Relaxed structures from a DFT study of atomic F adsorbed on Ru(0001), with a full layer of H in fcc hollows

They can include metastable forms and reference structures, such as a clean host or a free molecule. Learned potentials proposed many of the starting structures, and made any amorphous part.

A slab (FH16Ru64), relaxed in r2SCAN+rVV10 with the first 32 atoms held:
81
Lattice="10.788 0 0 -5.394 9.3427 0 0 0 24" pbc="T T F"
Ru 0 1.557 5
Ru 2.697 1.557 5
Ru 5.394 1.557 5
Ru 8.091 1.557 5
Ru -1.349 3.893 5
Ru 1.349 3.893 5
Ru 4.045 3.893 5
Ru 6.743 3.893 5
Ru -2.697 6.229 5
Ru 0 6.229 5
Ru 2.697 6.229 5
Ru 5.394 6.229 5
Ru -4.045 8.564 5
Ru -1.349 8.564 5
Ru 1.349 8.564 5
Ru 4.045 8.564 5
Ru 1.349 0.779 7.126
Ru 4.045 0.779 7.126
Ru 6.743 0.779 7.126
Ru 9.44 0.779 7.126
Ru 0 3.114 7.126
Ru 2.697 3.114 7.126
Ru 5.394 3.114 7.126
Ru 8.091 3.114 7.126
Ru -1.349 5.45 7.126
Ru 1.349 5.45 7.126
Ru 4.045 5.45 7.126
Ru 6.743 5.45 7.126
Ru -2.697 7.786 7.126
Ru 0 7.786 7.126
Ru 2.697 7.786 7.126
Ru 5.394 7.786 7.126
Ru 0.005 1.553 9.229
Ru 2.704 1.554 9.229
Ru 5.401 1.554 9.232
Ru 8.095 1.554 9.232
Ru -1.343 3.89 9.238
Ru 1.355 3.891 9.229
Ru 4.05 3.888 9.237
Ru 6.748 3.889 9.236
Ru -2.691 6.226 9.236
Ru 0.004 6.227 9.231
Ru 2.704 6.226 9.232
Ru 5.398 6.226 9.236
Ru -4.038 8.563 9.237
Ru -1.342 8.56 9.232
Ru 1.354 8.561 9.233
Ru 4.051 8.56 9.232
Ru 1.355 0.798 11.315
Ru 4.038 0.783 11.339
Ru 6.748 0.774 11.339
Ru 9.463 0.783 11.339
Ru 0.026 3.1 11.314
Ru 2.684 3.099 11.314
Ru 5.402 3.112 11.34
Ru 8.098 3.115 11.339
Ru -1.345 5.444 11.339
Ru 1.357 5.428 11.339
Ru 4.054 5.446 11.34
Ru 6.749 5.446 11.34
Ru -2.691 7.78 11.34
Ru 0.007 7.784 11.339
Ru 2.705 7.781 11.34
Ru 5.402 7.781 11.34
H 0.012 0.015 12.371
H 2.702 0.014 12.369
H -1.321 2.325 12.368
H 4.038 2.325 12.368
H 6.752 2.323 12.376
H -2.683 4.664 12.381
H 0.024 4.654 12.368
H 2.69 4.656 12.371
H 5.397 4.662 12.377
H -4.035 7.009 12.377
H -1.332 7.006 12.376
H 1.358 7 12.365
H 4.048 7.006 12.376
H 0.006 9.339 12.369
H 2.708 9.338 12.365
H 1.366 2.334 13.552
F 1.391 2.357 14.489

A slab (FH16Ru64), relaxed in r2SCAN+rVV10 with the first 32 atoms held:
81
Lattice="10.788 0 0 -5.394 9.3427 0 0 0 24" pbc="T T F"
Ru 0 1.557 5
Ru 2.697 1.557 5
Ru 5.394 1.557 5
Ru 8.091 1.557 5
Ru -1.349 3.893 5
Ru 1.349 3.893 5
Ru 4.045 3.893 5
Ru 6.743 3.893 5
Ru -2.697 6.229 5
Ru 0 6.229 5
Ru 2.697 6.229 5
Ru 5.394 6.229 5
Ru -4.045 8.564 5
Ru -1.349 8.564 5
Ru 1.349 8.564 5
Ru 4.045 8.564 5
Ru 1.349 0.779 7.126
Ru 4.045 0.779 7.126
Ru 6.743 0.779 7.126
Ru 9.44 0.779 7.126
Ru 0 3.114 7.126
Ru 2.697 3.114 7.126
Ru 5.394 3.114 7.126
Ru 8.091 3.114 7.126
Ru -1.349 5.45 7.126
Ru 1.349 5.45 7.126
Ru 4.045 5.45 7.126
Ru 6.743 5.45 7.126
Ru -2.697 7.786 7.126
Ru 0 7.786 7.126
Ru 2.697 7.786 7.126
Ru 5.394 7.786 7.126
Ru 0.007 1.553 9.232
Ru 2.702 1.554 9.233
Ru 5.4 1.553 9.232
Ru 8.098 1.556 9.237
Ru -1.342 3.889 9.229
Ru 1.355 3.889 9.232
Ru 4.049 3.89 9.231
Ru 6.747 3.889 9.229
Ru -2.691 6.227 9.229
Ru 0.005 6.223 9.237
Ru 2.702 6.225 9.236
Ru 5.399 6.226 9.238
Ru -4.041 8.563 9.232
Ru -1.342 8.561 9.232
Ru 1.353 8.562 9.236
Ru 4.051 8.562 9.236
Ru 1.355 0.776 11.339
Ru 4.053 0.774 11.34
Ru 6.75 0.774 11.34
Ru 9.445 0.773 11.34
Ru -0.007 3.119 11.339
Ru 2.702 3.11 11.339
Ru 5.417 3.118 11.339
Ru 8.098 3.134 11.314
Ru -1.362 5.435 11.314
Ru 1.357 5.448 11.339
Ru 6.768 5.435 11.314
Ru 4.053 5.451 11.339
Ru -2.689 7.764 11.339
Ru 0.008 7.781 11.34
Ru 2.704 7.782 11.34
Ru 5.397 7.779 11.339
H 8.101 0.002 12.377
H -1.343 2.348 12.368
H 1.355 2.333 12.369
H 4.056 2.331 12.365
H 6.753 2.35 12.371
H -0.009 4.661 12.368
H 2.706 4.659 12.376
H 5.421 4.66 12.368
H -4.022 6.989 12.368
H -1.355 6.99 12.371
H 1.352 6.998 12.377
H 4.059 6.999 12.381
H -5.378 9.341 12.376
H -2.687 9.336 12.365
H 0.003 9.341 12.376
H -2.684 4.658 13.544
F 8.099 4.633 14.481

A slab (FH16Ru64), relaxed in rev-vdW-DF2 with the first 32 atoms held:
81
Lattice="10.8452 0 0 -5.4226 9.3922 0 0 0 24.1272" pbc="T T F"
Ru 0 1.565 5.027
Ru 2.711 1.565 5.027
Ru 5.423 1.565 5.027
Ru 8.134 1.565 5.027
Ru -1.356 3.914 5.027
Ru 1.356 3.914 5.027
Ru 4.066 3.914 5.027
Ru 6.779 3.914 5.027
Ru -2.711 6.262 5.027
Ru 0 6.262 5.027
Ru 2.711 6.262 5.027
Ru 5.423 6.262 5.027
Ru -4.066 8.609 5.027
Ru -1.356 8.609 5.027
Ru 1.356 8.609 5.027
Ru 4.066 8.609 5.027
Ru 1.356 0.783 7.164
Ru 4.066 0.783 7.164
Ru 6.779 0.783 7.164
Ru 9.49 0.783 7.164
Ru 0 3.131 7.164
Ru 2.711 3.131 7.164
Ru 5.423 3.131 7.164
Ru 8.134 3.131 7.164
Ru -1.356 5.479 7.164
Ru 1.356 5.479 7.164
Ru 4.066 5.479 7.164
Ru 6.779 5.479 7.164
Ru -2.711 7.827 7.164
Ru 0 7.827 7.164
Ru 2.711 7.827 7.164
Ru 5.423 7.827 7.164
Ru 0.008 1.56 9.298
Ru 2.712 1.56 9.3
Ru 5.425 1.566 9.272
Ru 8.14 1.565 9.272
Ru -1.353 3.908 9.272
Ru 1.361 3.909 9.283
Ru 4.074 3.91 9.272
Ru 6.783 3.911 9.288
Ru -2.71 6.26 9.272
Ru 0.002 6.257 9.278
Ru 2.72 6.257 9.277
Ru 5.429 6.258 9.272
Ru -4.061 8.612 9.3
Ru -1.351 8.607 9.284
Ru 1.361 8.61 9.278
Ru 4.073 8.607 9.283
Ru 1.359 0.781 11.431
Ru 4.077 0.77 11.397
Ru 6.781 0.786 11.392
Ru 9.493 0.773 11.4
Ru 0.01 3.133 11.4
Ru 2.714 3.138 11.403
Ru 5.418 3.124 11.391
Ru 8.15 3.122 11.39
Ru -1.357 5.476 11.392
Ru 1.363 5.484 11.39
Ru 4.074 5.475 11.392
Ru 6.783 5.486 11.391
Ru -2.695 7.825 11.397
Ru 0.011 7.821 11.391
Ru 2.711 7.818 11.39
Ru 5.419 7.821 11.403
H 5.447 0.002 12.434
H 8.123 0.01 12.428
H 6.787 2.346 12.433
H -2.706 4.69 12.433
H -0.014 4.701 12.428
H 2.736 4.699 12.436
H 5.43 4.691 12.432
H -1.346 7.022 12.434
H 1.362 7.04 12.441
H 4.076 7.021 12.436
H -1.315 2.326 12.455
H 4.032 2.321 12.452
H 1.365 2.714 12.492
H -4.062 7.088 12.452
H -2.413 9.221 12.485
H 5.112 9.202 12.491
F 1.345 0.789 13.438

A slab (FH16Ru64), relaxed in vdW-DF2 with the first 32 atoms held:
81
Lattice="11.1785 0 0 -5.5893 9.6809 0 0 0 24.8688" pbc="T T F"
Ru 0 1.613 5.181
Ru 2.795 1.613 5.181
Ru 5.589 1.613 5.181
Ru 8.384 1.613 5.181
Ru -1.398 4.034 5.181
Ru 1.398 4.034 5.181
Ru 4.191 4.034 5.181
Ru 6.987 4.034 5.181
Ru -2.795 6.455 5.181
Ru 0 6.455 5.181
Ru 2.795 6.455 5.181
Ru 5.589 6.455 5.181
Ru -4.191 8.874 5.181
Ru -1.398 8.874 5.181
Ru 1.398 8.874 5.181
Ru 4.191 8.874 5.181
Ru 1.398 0.807 7.384
Ru 4.191 0.807 7.384
Ru 6.987 0.807 7.384
Ru 9.782 0.807 7.384
Ru 0 3.227 7.384
Ru 2.795 3.227 7.384
Ru 5.589 3.227 7.384
Ru 8.384 3.227 7.384
Ru -1.398 5.647 7.384
Ru 1.398 5.647 7.384
Ru 4.191 5.647 7.384
Ru 6.987 5.647 7.384
Ru -2.795 8.068 7.384
Ru 0 8.068 7.384
Ru 2.795 8.068 7.384
Ru 5.589 8.068 7.384
Ru 0.009 1.608 9.586
Ru 2.798 1.608 9.589
Ru 5.591 1.614 9.555
Ru 8.392 1.614 9.556
Ru -1.394 4.027 9.556
Ru 1.404 4.028 9.569
Ru 4.199 4.029 9.556
Ru 6.992 4.031 9.574
Ru 0.002 6.449 9.563
Ru 2.805 6.448 9.562
Ru -2.794 6.452 9.555
Ru 5.598 6.45 9.556
Ru -4.184 8.875 9.589
Ru -1.392 8.871 9.57
Ru 1.403 8.875 9.563
Ru 4.2 8.871 9.569
Ru 6.988 0.812 11.743
Ru 5.578 3.216 11.739
Ru 8.407 3.214 11.738
Ru -1.401 5.645 11.743
Ru 4.202 5.642 11.743
Ru 1.405 5.656 11.737
Ru 6.991 5.662 11.739
Ru 0.015 8.059 11.739
Ru 2.791 8.056 11.737
Ru 1.4 0.805 11.759
Ru 4.203 0.792 11.754
Ru 9.784 0.797 11.757
Ru 0.01 3.23 11.757
Ru 2.797 3.235 11.761
Ru -2.776 8.066 11.754
Ru 5.584 8.061 11.761
H 5.62 0.011 12.761
H 8.362 0.02 12.751
H -1.359 2.399 12.791
H 4.156 2.392 12.786
H 6.992 2.419 12.756
H 1.406 2.882 12.845
H -2.792 4.837 12.756
H -0.028 4.85 12.751
H 5.594 4.837 12.757
H 2.83 4.85 12.762
H -1.392 7.229 12.761
H 4.201 7.226 12.762
H -4.186 7.306 12.786
H 1.403 7.258 12.773
H 5.195 9.444 12.844
H -2.417 9.463 12.841
F 1.387 0.813 13.789

A slab (FH16Ru64), relaxed in RPBE with the first 32 atoms held:
81
Lattice="10.939 0 0 -5.4695 9.4735 0 0 0 24.336" pbc="T T F"
Ru 0 1.579 5.07
Ru 2.735 1.579 5.07
Ru 5.47 1.579 5.07
Ru 8.204 1.579 5.07
Ru -1.368 3.947 5.07
Ru 1.368 3.947 5.07
Ru 4.102 3.947 5.07
Ru 6.837 3.947 5.07
Ru -2.735 6.316 5.07
Ru 0 6.316 5.07
Ru 2.735 6.316 5.07
Ru 5.469 6.316 5.07
Ru -4.102 8.684 5.07
Ru -1.368 8.684 5.07
Ru 1.368 8.684 5.07
Ru 4.102 8.684 5.07
Ru 1.368 0.79 7.226
Ru 4.102 0.79 7.226
Ru 6.837 0.79 7.226
Ru 9.572 0.79 7.226
Ru 0 3.158 7.226
Ru 2.735 3.158 7.226
Ru 5.469 3.158 7.226
Ru 8.204 3.158 7.226
Ru -1.368 5.526 7.226
Ru 1.368 5.526 7.226
Ru 4.102 5.526 7.226
Ru 6.837 5.526 7.226
Ru -2.735 7.895 7.226
Ru 0 7.895 7.226
Ru 2.735 7.895 7.226
Ru 5.47 7.895 7.226
Ru 5.471 1.579 9.349
Ru 8.21 1.579 9.349
Ru -1.364 3.942 9.349
Ru 4.108 3.944 9.35
Ru -2.734 6.314 9.349
Ru 5.475 6.312 9.35
Ru 0.011 1.572 9.379
Ru 2.732 1.572 9.381
Ru 1.372 3.943 9.361
Ru 6.842 3.945 9.361
Ru 0.002 6.312 9.354
Ru 2.742 6.312 9.355
Ru -4.096 8.691 9.381
Ru -1.363 8.682 9.361
Ru 1.372 8.684 9.354
Ru 4.108 8.682 9.361
Ru 4.119 0.779 11.49
Ru 6.84 0.792 11.489
Ru 9.566 0.781 11.494
Ru 0.005 3.167 11.494
Ru 2.742 3.171 11.496
Ru 5.466 3.152 11.487
Ru 8.218 3.15 11.486
Ru -1.368 5.524 11.489
Ru 1.373 5.53 11.489
Ru 4.109 5.523 11.491
Ru 6.841 5.532 11.487
Ru -2.717 7.886 11.49
Ru 0.01 7.889 11.489
Ru 2.735 7.888 11.489
Ru 5.463 7.882 11.496
Ru 1.37 0.788 11.575
H 8.194 0.005 12.512
H 4.077 2.348 12.526
H -1.338 2.353 12.528
H 6.845 2.37 12.512
H 1.375 2.646 12.529
H -0.01 4.744 12.512
H 2.752 4.742 12.52
H 5.478 4.731 12.513
H 8.206 4.73 12.512
H -4.098 7.137 12.526
H -1.355 7.089 12.517
H 1.373 7.102 12.52
H 4.106 7.088 12.52
H -2.517 9.348 12.52
H 5.235 9.329 12.528
H 0.02 9.471 12.517
F 1.356 0.797 13.617

A slab (FH16Ru64), relaxed in rev-vdW-DF2 with the first 32 atoms held:
81
Lattice="10.8452 0 0 -5.4226 9.3922 0 0 0 24.1272" pbc="T T F"
Ru 0 1.565 5.027
Ru 2.711 1.565 5.027
Ru 5.423 1.565 5.027
Ru 8.134 1.565 5.027
Ru -1.356 3.914 5.027
Ru 1.356 3.914 5.027
Ru 4.066 3.914 5.027
Ru 6.779 3.914 5.027
Ru -2.711 6.262 5.027
Ru 0 6.262 5.027
Ru 2.711 6.262 5.027
Ru 5.423 6.262 5.027
Ru -4.066 8.609 5.027
Ru -1.356 8.609 5.027
Ru 1.356 8.609 5.027
Ru 4.066 8.609 5.027
Ru 1.356 0.783 7.164
Ru 4.066 0.783 7.164
Ru 6.779 0.783 7.164
Ru 9.49 0.783 7.164
Ru 0 3.131 7.164
Ru 2.711 3.131 7.164
Ru 5.423 3.131 7.164
Ru 8.134 3.131 7.164
Ru -1.356 5.479 7.164
Ru 1.356 5.479 7.164
Ru 4.066 5.479 7.164
Ru 6.779 5.479 7.164
Ru -2.711 7.827 7.164
Ru 0 7.827 7.164
Ru 2.711 7.827 7.164
Ru 5.423 7.827 7.164
Ru 0.005 1.561 9.277
Ru 2.717 1.562 9.277
Ru 5.429 1.562 9.28
Ru 8.138 1.563 9.28
Ru -1.351 3.911 9.286
Ru 1.362 3.911 9.277
Ru 4.072 3.909 9.285
Ru 6.783 3.91 9.284
Ru -2.706 6.259 9.284
Ru 0.004 6.26 9.28
Ru 2.718 6.259 9.281
Ru 5.427 6.259 9.284
Ru -4.06 8.608 9.285
Ru -1.35 8.606 9.28
Ru 1.361 8.607 9.281
Ru 4.073 8.606 9.281
Ru 1.362 0.804 11.374
Ru 4.06 0.787 11.397
Ru 6.783 0.779 11.398
Ru 9.511 0.787 11.396
Ru 0.026 3.116 11.374
Ru 2.696 3.115 11.374
Ru 5.431 3.129 11.398
Ru 8.14 3.131 11.398
Ru -1.353 5.473 11.398
Ru 1.363 5.459 11.396
Ru 4.075 5.475 11.398
Ru 6.784 5.476 11.398
Ru -2.706 7.821 11.398
Ru 0.006 7.825 11.398
Ru 2.718 7.823 11.398
Ru 5.43 7.822 11.398
H 0.012 0.015 12.438
H 2.714 0.013 12.435
H -1.328 2.339 12.435
H 4.057 2.339 12.435
H 6.787 2.337 12.443
H -2.699 4.689 12.448
H 0.022 4.678 12.434
H 2.704 4.679 12.437
H 5.426 4.688 12.445
H -4.058 7.046 12.445
H -1.341 7.043 12.443
H 1.365 7.037 12.433
H 4.07 7.043 12.443
H 0.005 9.389 12.436
H 2.722 9.388 12.433
H 1.376 2.345 13.648
F 1.378 2.344 14.598

A slab (FH16Ru64), relaxed in vdW-DF2 with the first 32 atoms held:
81
Lattice="11.1785 0 0 -5.5893 9.6809 0 0 0 24.8688" pbc="T T F"
Ru 0 1.613 5.181
Ru 2.795 1.613 5.181
Ru 5.589 1.613 5.181
Ru 8.384 1.613 5.181
Ru -1.398 4.034 5.181
Ru 1.398 4.034 5.181
Ru 4.191 4.034 5.181
Ru 6.987 4.034 5.181
Ru -2.795 6.455 5.181
Ru 0 6.455 5.181
Ru 2.795 6.455 5.181
Ru 5.589 6.455 5.181
Ru -4.191 8.874 5.181
Ru -1.398 8.874 5.181
Ru 1.398 8.874 5.181
Ru 4.191 8.874 5.181
Ru 1.398 0.807 7.384
Ru 4.191 0.807 7.384
Ru 6.987 0.807 7.384
Ru 9.782 0.807 7.384
Ru 0 3.227 7.384
Ru 2.795 3.227 7.384
Ru 5.589 3.227 7.384
Ru 8.384 3.227 7.384
Ru -1.398 5.647 7.384
Ru 1.398 5.647 7.384
Ru 4.191 5.647 7.384
Ru 6.987 5.647 7.384
Ru -2.795 8.068 7.384
Ru 0 8.068 7.384
Ru 2.795 8.068 7.384
Ru 5.589 8.068 7.384
Ru 0.005 1.609 9.561
Ru 2.801 1.61 9.561
Ru 5.596 1.61 9.566
Ru 8.388 1.611 9.565
Ru -1.392 4.031 9.573
Ru 1.404 4.032 9.56
Ru 4.197 4.029 9.572
Ru 6.992 4.029 9.569
Ru -2.788 6.452 9.569
Ru 0.004 6.452 9.565
Ru 2.802 6.451 9.566
Ru 5.593 6.452 9.569
Ru -4.185 8.873 9.572
Ru -1.391 8.87 9.566
Ru 1.403 8.871 9.569
Ru 4.199 8.87 9.565
Ru 1.402 0.84 11.723
Ru 4.183 0.812 11.747
Ru 6.991 0.804 11.75
Ru 9.805 0.812 11.747
Ru 0.038 3.205 11.723
Ru 2.768 3.206 11.723
Ru 5.602 3.224 11.75
Ru 8.386 3.228 11.749
Ru -1.397 5.645 11.749
Ru 1.405 5.625 11.746
Ru 4.2 5.647 11.75
Ru 6.992 5.644 11.748
Ru -2.786 8.058 11.75
Ru 0.004 8.066 11.75
Ru 2.803 8.063 11.749
Ru 5.594 8.06 11.75
H 0.013 0.017 12.761
H 2.789 0.014 12.757
H 5.59 -0.001 12.763
H -1.37 2.417 12.756
H 4.177 2.418 12.757
H 6.993 2.408 12.778
H -2.785 4.835 12.776
H 0.016 4.819 12.756
H 2.787 4.821 12.761
H 5.589 4.833 12.772
H -4.186 7.265 12.772
H -1.383 7.261 12.778
H 1.403 7.255 12.758
H 4.19 7.262 12.777
H 2.802 9.679 12.758
H 1.4 2.425 14.207
F 1.399 2.432 15.151

A slab (FH16Ru64), relaxed in RPBE with the first 32 atoms held:
81
Lattice="10.939 0 0 -5.4695 9.4735 0 0 0 24.336" pbc="T T F"
Ru 0 1.579 5.07
Ru 2.735 1.579 5.07
Ru 5.47 1.579 5.07
Ru 8.204 1.579 5.07
Ru -1.368 3.947 5.07
Ru 1.368 3.947 5.07
Ru 4.102 3.947 5.07
Ru 6.837 3.947 5.07
Ru -2.735 6.316 5.07
Ru 0 6.316 5.07
Ru 2.735 6.316 5.07
Ru 5.469 6.316 5.07
Ru -4.102 8.684 5.07
Ru -1.368 8.684 5.07
Ru 1.368 8.684 5.07
Ru 4.102 8.684 5.07
Ru 1.368 0.79 7.226
Ru 4.102 0.79 7.226
Ru 6.837 0.79 7.226
Ru 9.572 0.79 7.226
Ru 0 3.158 7.226
Ru 2.735 3.158 7.226
Ru 5.469 3.158 7.226
Ru 8.204 3.158 7.226
Ru -1.368 5.526 7.226
Ru 1.368 5.526 7.226
Ru 4.102 5.526 7.226
Ru 6.837 5.526 7.226
Ru -2.735 7.895 7.226
Ru 0 7.895 7.226
Ru 2.735 7.895 7.226
Ru 5.47 7.895 7.226
Ru 0.005 1.575 9.355
Ru 2.741 1.576 9.355
Ru 5.476 1.576 9.358
Ru 8.208 1.576 9.358
Ru -1.363 3.945 9.365
Ru 1.373 3.946 9.355
Ru 4.106 3.942 9.364
Ru 6.842 3.944 9.362
Ru -2.729 6.314 9.362
Ru 0.004 6.314 9.358
Ru 2.741 6.313 9.358
Ru 5.473 6.314 9.362
Ru -4.096 8.683 9.364
Ru -1.361 8.68 9.358
Ru 1.372 8.681 9.36
Ru 4.108 8.68 9.358
Ru 1.373 0.811 11.47
Ru 4.093 0.795 11.495
Ru 6.841 0.786 11.496
Ru 9.594 0.794 11.495
Ru 0.026 3.143 11.469
Ru 2.719 3.143 11.47
Ru 5.478 3.156 11.496
Ru 8.209 3.159 11.496
Ru -1.366 5.521 11.496
Ru 1.374 5.505 11.495
Ru 4.11 5.523 11.496
Ru 6.842 5.523 11.496
Ru -2.729 7.888 11.496
Ru 0.006 7.893 11.496
Ru 2.741 7.891 11.496
Ru 5.476 7.89 11.496
H 0.011 0.017 12.518
H 2.735 0.015 12.515
H -1.34 2.36 12.514
H 4.09 2.361 12.515
H 6.844 2.357 12.524
H -2.724 4.731 12.528
H 0.021 4.718 12.514
H 2.725 4.719 12.518
H 5.472 4.729 12.525
H -4.094 7.107 12.525
H -1.354 7.105 12.524
H 1.375 7.098 12.512
H 4.103 7.105 12.524
H 0.003 9.472 12.516
H 2.745 9.471 12.512
H 1.372 2.357 14.192
F 1.372 2.356 15.129
